Relaxed structures: Fm-3m ErSb(100) on Fm-3m TaN(100)

1 cell of ErSb(100) on 2 of TaN(100), with [01-1] along [001]; the film is strained by +1.4% and +1.4% in the plane and −0.1% along its normal. The learned potential PET-MAD placed the film on the substrate, for up to three pairs of terminations. DFT then relaxed up to 6 Å on each side of the interface, with the rest of the substrate held and the rest of the film rigid, and the same atoms of each slab alone.

The interface (4 Er, 12 N, 4 Sb and 12 Ta atoms), relaxed in r2SCAN+rVV10:
32
Lattice="3.1032 3.1032 0 -3.1032 3.1032 0 0 0 38.4" pbc="T T F"
N -0.277 3.003 7.543
N 2.826 3.003 7.543
Ta 1.272 1.448 7.904
Ta 1.272 4.551 7.904
Ta -0.238 3.025 9.83
Ta 2.865 3.025 9.83
N 1.314 1.476 10.081
N 1.314 4.58 10.081
N -0.301 3.011 12.084
N 2.802 3.011 12.084
Ta 1.259 1.462 12.296
Ta 1.259 4.565 12.296
Ta 0.001 3.035 14.264
Ta 2.907 3.024 14.295
N 1.457 4.67 14.496
N -1.657 4.496 14.559
N -0.064 3.008 16.525
N 2.864 3.012 16.525
Ta 1.392 4.642 16.702
Ta -1.709 4.485 16.822
Ta -0.283 3.034 18.774
N 1.42 4.443 18.802
Ta 0.02 6.148 18.761
N 1.423 1.618 19.068
Er 1.422 2.227 21.464
Sb -1.681 2.332 21.502
Sb 1.428 2.45 24.556
Er -1.675 2.461 24.571
Er 1.428 2.449 27.649
Sb -1.676 2.452 27.572
Er -1.679 2.45 30.56
Sb 1.426 2.451 30.806

The strained slab of Fm-3m ErSb(100) alone (4 Er and 4 Sb atoms), relaxed in r2SCAN+rVV10:
8
Lattice="3.1032 3.1032 0 -3.1032 3.1032 0 0 0 23.04" pbc="T T F"
Sb -1.809 2.338 6.84
Er 1.293 2.338 7.086
Er -1.809 2.336 9.957
Sb 1.294 2.336 10.055
Sb -1.811 2.333 13.026
Er 1.292 2.33 13.103
Er -1.814 2.331 16.014
Sb 1.291 2.333 16.26
